Relaxed crystal structures

Au4PCl (I41/amd), relaxed in r2SCAN+rVV10:
{"group": "I4_1/amd", "origin": 2, "cell": {"a": 5.962, "c": 14.869}, "sites": [["Au", "16h", 0, 0.0105, 0.2354], ["P", "4a", 0, 0.75, 0.125], ["Cl", "4b", 0, 0.25, 0.375]]}

Au4PCl (Cmcm), relaxed in r2SCAN+rVV10:
{"group": "Cmcm", "cell": {"a": 4.223, "b": 29.459, "c": 4.174}, "sites": [["Au", "4c", 0, 0.0336, 0.25], ["Au", "4c", 0, 0.4665, 0.25], ["Au", "4c", 0, 0.6044, 0.25], ["Au", "4c", 0, 0.8968, 0.25], ["P", "4c", 0, 0.1438, 0.25], ["Cl", "4c", 0, 0.2133, 0.25]]}

Au4PCl (R-3m), relaxed in r2SCAN+rVV10:
{"group": "R-3m", "cell": {"a": 6.182, "c": 26.444}, "sites": [["Au", "18h", 0.8169, 0.1831, 0.048], ["Au", "6c", 0, 0, 0.3683], ["P", "6c", 0, 0, 0.091], ["Cl", "6c", 0, 0, 0.1682]]}

Au4PCl (P-3), relaxed in r2SCAN+rVV10:
{"group": "P-3", "cell": {"a": 5.791, "c": 49.778}, "sites": [["Au", "2d", "1/3", "2/3", 0.0238], ["Au", "6g", 0.8333, 0.1667, 0.0238], ["Au", "2c", 0, 0, 0.0713], ["Au", "6g", 0.4999, -0.0002, 0.0714], ["Au", "2d", "2/3", "1/3", 0.1189], ["Au", "6g", 0.1663, 0.8337, 0.119], ["Au", "2d", "1/3", "2/3", 0.1662], ["Au", "6g", 0.8331, 0.1669, 0.1666], ["Au", "2c", 0, 0, 0.2145], ["Au", "6g", 0.4987, -0.0024, 0.2142], ["Au", "2d", "2/3", "1/3", 0.2611], ["Au", "6g", 0.1649, 0.8344, 0.2623], ["P", "6g", 0.1904, 0.3796, 0.3101], ["P", "2c", 0, 0, 0.3344], ["P", "2d", "2/3", "1/3", 0.3746], ["Cl", "6g", 0.9832, 0.3401, 0.394], ["Cl", "6g", 0.0214, 0.6718, 0.4588], ["P", "2d", "1/3", "2/3", 0.4779]]}

AuPCl (C2/m), no spin, relaxed in r2SCAN+rVV10:
{"group": "C2/m", "cell": {"a": 8.223, "b": 8.012, "c": 6.402, "beta": 136.07}, "sites": [["Au", "4e", 0.25, 0.25, 0], ["P", "4i", 0.9347, 0, 0.1017], ["Cl", "4i", 0.2638, 0, 0.5449]]}

Au4PCl (P-1), relaxed in r2SCAN+rVV10:
{"group": "P-1", "cell": {"a": 5.657, "b": 5.647, "c": 48.684, "alpha": 91.66, "beta": 95.5, "gamma": 104.87}, "sites": [["Au", "2i", 0.3974, 0.7317, 0.0266], ["Au", "2i", 0.8586, 0.5945, 0.0195], ["Au", "2i", 0.398, 0.2322, 0.0266], ["Au", "2i", 0.8582, 0.0942, 0.0195], ["Au", "2i", 0.1153, -0.0789, 0.0657], ["Au", "2i", 0.6536, 0.0581, 0.0727], ["Au", "2i", 0.1149, 0.4206, 0.0657], ["Au", "2i", 0.6538, 0.5585, 0.0727], ["Au", "2i", 0.9094, 0.3844, 0.1187], ["Au", "2i", 0.3721, 0.2475, 0.1121], ["Au", "2i", 0.9105, 0.885, 0.1187], ["Au", "2i", 0.3716, 0.7473, 0.112], ["Au", "2i", 0.1642, 0.7099, 0.1648], ["Au", "2i", 0.6304, 0.5746, 0.1582], ["Au", "2i", 0.1643, 0.2111, 0.1648], ["Au", "2i", 0.6295, 0.0735, 0.1583], ["Au", "2i", -0.1093, -0.0974, 0.2054], ["Au", "2i", 0.4184, 0.0357, 0.2105], ["Au", "2i", -0.1108, 0.4014, 0.205], ["Au", "2i", 0.4249, 0.5384, 0.2106], ["Au", "2i", 0.6841, 0.3639, 0.2565], ["Au", "2i", 0.1513, 0.2317, 0.2522], ["Au", "2i", 0.6864, 0.8663, 0.2566], ["Au", "2i", 0.1474, 0.7298, 0.2524], ["P", "2i", 0.6337, 0.9186, 0.3043], ["P", "2i", 0.2509, 0.7152, 0.3015], ["P", "2i", 0.6321, 0.311, 0.3045], ["P", "2i", 1.2502, 0.3208, 0.3014], ["P", "2i", 0.0933, -0.1221, 0.3677], ["Cl", "2i", 0.4651, 0.0526, 0.3725], ["Cl", "2i", 0.1042, 0.5161, 0.3706], ["Cl", "2i", 1.0066, 0.9468, 0.4067], ["Cl", "2i", -0.2067, 0.6994, 0.4905], ["Cl", "2i", 0.3639, 0.5656, 0.4408], ["Cl", "2i", 0.6749, 1.1137, 0.4537], ["P", "2i", 0.4955, 0.8157, 0.4737]]}

Au (P63/mmc), no spin, relaxed in r2SCAN+rVV10:
{"group": "P6_3/mmc", "cell": {"a": 2.872, "c": 4.831}, "sites": [["Au", "2c", "1/3", "2/3", 0.25]]}

Au4PCl (P-1), relaxed in r2SCAN+rVV10:
{"group": "P-1", "cell": {"a": 5.753, "b": 5.717, "c": 46.287, "alpha": 86.95, "beta": 87.93, "gamma": 91.6}, "sites": [["Au", "2i", 0.3678, 0.3649, 0.0226], ["Au", "2i", 0.8678, 0.3654, 0.0226], ["Au", "2i", 0.3677, 0.8651, 0.0226], ["Au", "2i", 0.8678, 0.865, 0.0226], ["Au", "2i", 0.1032, 0.0954, 0.0678], ["Au", "2i", 0.6032, 0.0954, 0.0678], ["Au", "2i", 0.1037, 0.5954, 0.0678], ["Au", "2i", 0.6031, 0.5952, 0.0678], ["Au", "2i", 0.3386, 0.3254, 0.1131], ["Au", "2i", 0.8393, 0.3256, 0.113], ["Au", "2i", 0.3388, 0.8258, 0.1131], ["Au", "2i", 0.8384, 0.8254, 0.113], ["Au", "2i", 0.0734, 0.0545, 0.1583], ["Au", "2i", 0.5752, 0.057, 0.1582], ["Au", "2i", 0.0737, 0.5562, 0.1582], ["Au", "2i", 0.5748, 0.5553, 0.1582], ["Au", "2i", 0.3076, 0.2861, 0.2033], ["Au", "2i", 0.8109, 0.286, 0.2038], ["Au", "2i", 0.3125, 0.786, 0.2033], ["Au", "2i", 0.8084, 0.7856, 0.2039], ["Au", "2i", 0.0422, 0.0117, 0.2494], ["Au", "2i", 0.5489, 0.0199, 0.2495], ["Au", "2i", 0.0425, 0.512, 0.2496], ["Au", "2i", 0.5483, 0.5192, 0.2496], ["P", "2i", 0.4596, 0.0548, 0.2999], ["P", "2i", 0.4587, 0.4438, 0.3002], ["P", "2i", 0.097, 0.5436, 0.3003], ["P", "2i", 0.0978, -0.0663, 0.2998], ["P", "2i", 0.8348, 0.1119, 0.3636], ["Cl", "2i", 0.1839, 0.103, 0.3726], ["Cl", "2i", 0.7451, 0.7592, 0.3664], ["Cl", "2i", 0.7059, 0.2043, 0.4035], ["P", "2i", 0.038, 0.8628, 0.4727], ["Cl", "2i", 0.2849, 0.6674, 0.4934], ["Cl", "2i", 0.9782, 0.6687, 0.4375], ["Cl", "2i", 0.2461, 0.1293, 0.4539]]}

Au4PCl (C2/m), relaxed in r2SCAN+rVV10:
{"group": "C2/m", "cell": {"a": 8.259, "b": 8.177, "c": 47.011, "beta": 90.71}, "sites": [["Au", "8j", 0.9694, 0.25, 0.0463], ["P", "4i", 0.595, 0, 0.0551], ["P", "4i", 0.8436, 0, 0.0377], ["Cl", "4i", 0.6699, 0, 0.0975], ["Cl", "4i", 0.2331, 0, 0.0047], ["Au", "8j", 0.4059, 0.2504, 0.1391], ["P", "4i", 0.0314, 0, 0.1484], ["P", "4i", 0.2798, 0, 0.1306], ["Cl", "4i", 0.1087, 0, 0.1902], ["Cl", "4i", 0.2064, 0, 0.0881], ["Cl", "8j", 0.3557, 0.2468, 0.2327], ["P", "8j", 0.3592, 0.2493, 0.2762], ["Au", "8j", 0.111, 0.25, 0.3022], ["Au", "4i", 0.3611, 0, 0.3028], ["Au", "4i", 0.8611, 0, 0.3024], ["Au", "8j", 0.3642, 0.2501, 0.3475], ["Au", "4i", 0.114, 0, 0.348], ["Au", "4i", 0.6145, 0, 0.348], ["Au", "8j", 0.1173, 0.25, 0.3913], ["Au", "4i", 0.3673, 0, 0.3913], ["Au", "4i", 0.8673, 0, 0.3913], ["Au", "8j", 0.3704, 0.25, 0.4347], ["Au", "4i", 0.1204, 0, 0.4347], ["Au", "4i", 0.6204, 0, 0.4347], ["Au", "8j", 0.1235, 0.25, 0.4782], ["Au", "4i", 0.3735, 0, 0.4783], ["Au", "4i", 0.8735, 0, 0.4783]]}

Au4PCl (P3), relaxed in r2SCAN+rVV10:
{"group": "P3", "cell": {"a": 5.82, "c": 54.591}, "sites": [["Au", "1b", "1/3", "2/3", 0.0217], ["Au", "3d", 0.8332, 0.1666, 0.0217], ["Au", "1a", 0, 0, 0.0649], ["Au", "3d", 0.4999, 0, 0.0648], ["Au", "1c", "2/3", "1/3", 0.108], ["Au", "3d", 0.1666, 0.8332, 0.108], ["Au", "1b", "1/3", "2/3", 0.1511], ["Au", "3d", 0.8346, 0.168, 0.1511], ["Au", "1a", 0, 0, 0.1945], ["Au", "3d", 0.5057, -0.002, 0.1944], ["Au", "1c", "2/3", "1/3", 0.237], ["Au", "3d", 0.1803, 0.8479, 0.2383], ["Au", "1c", "2/3", "1/3", 0.9786], ["Au", "3d", 0.1667, 0.8334, 0.9786], ["Au", "1a", 0, 0, 0.9354], ["Au", "3d", 0.5, -0.0001, 0.9354], ["Au", "1b", "1/3", "2/3", 0.8923], ["Au", "3d", 0.8334, 0.1668, 0.8923], ["Au", "1c", "2/3", "1/3", 0.8492], ["Au", "3d", 0.1654, 0.832, 0.8492], ["Au", "1a", 0, 0, 0.8058], ["Au", "3d", 0.4939, 0.0016, 0.8059], ["Au", "1b", "1/3", "2/3", 0.7631], ["Au", "3d", 0.8185, 0.1516, 0.762], ["P", "3d", 0.0036, 0.3428, 0.2797], ["P", "1a", 0, 0, 0.297], ["P", "1b", "1/3", "2/3", 0.3002], ["Au", "1a", 0, 0, 0.3373], ["Cl", "1a", 0, 0, 0.3796], ["Cl", "1c", "2/3", "1/3", 0.3335], ["Au", "1c", "2/3", "1/3", 0.3757], ["P", "1c", "2/3", "1/3", 0.4156], ["Cl", "3d", 0.982, 0.3435, 0.4322], ["Cl", "3d", 0.6902, 0.0016, 0.4909], ["P", "1a", 0, 0, 0.5075], ["Au", "1a", 0, 0, 0.5473], ["Cl", "1a", 0, 0, 0.5893], ["Cl", "1b", "1/3", "2/3", 0.5453], ["Au", "1b", "1/3", "2/3", 0.5873], ["P", "1b", "1/3", "2/3", 0.627], ["Cl", "3d", 0.6408, 0.6618, 0.6438], ["P", "1a", 0, 0, 0.7009], ["P", "1c", "2/3", "1/3", 0.701], ["P", "3d", 0.9967, 0.667, 0.7202]]}

Au4PCl (P-1), relaxed in r2SCAN+rVV10:
{"group": "P-1", "cell": {"a": 4.874, "b": 4.878, "c": 41.309, "alpha": 91.83, "beta": 93.01, "gamma": 103.02}, "sites": [["Au", "2i", 0.1255, 0.0805, 0.3209], ["Au", "2i", 0.1266, 0.1605, 0.7821], ["Au", "2i", 0.1669, 0.6928, 0.8193], ["Au", "2i", 0.1657, 0.2007, 0.8552], ["Au", "2i", 0.1933, 0.7088, 0.8917], ["Au", "2i", 0.2126, 0.2201, 0.9277], ["Au", "2i", 0.2289, 0.7341, 0.9639], ["Au", "2i", 0.2515, 0.2485, 0], ["Au", "2i", 0.2678, 0.7626, 0.0361], ["Au", "2i", 0.2685, 0.8064, 0.732], ["Au", "2i", 0.2903, 0.2771, 0.0723], ["Au", "2i", 0.3095, 0.7941, 0.1083], ["Au", "2i", 0.3201, 0.3137, 0.1448], ["Au", "2i", 0.3602, 0.8344, 0.1809], ["Au", "2i", 0.3705, 0.3424, 0.2179], ["Au", "2i", 0.3726, 0.4186, 0.679], ["P", "2i", 0.0971, 0.5613, 0.2515], ["P", "2i", 0.1074, 0.6576, 0.6465], ["P", "2i", 0.377, 0.836, 0.2878], ["P", "2i", 0.3914, 0.6221, 0.517], ["Cl", "2i", 0.1522, 0.5885, 0.3883], ["Cl", "2i", 0.2361, 0.1278, 0.4633], ["Cl", "2i", 0.3187, 0.3236, 0.5515], ["Cl", "2i", 0.3622, 0.9117, 0.6165]]}
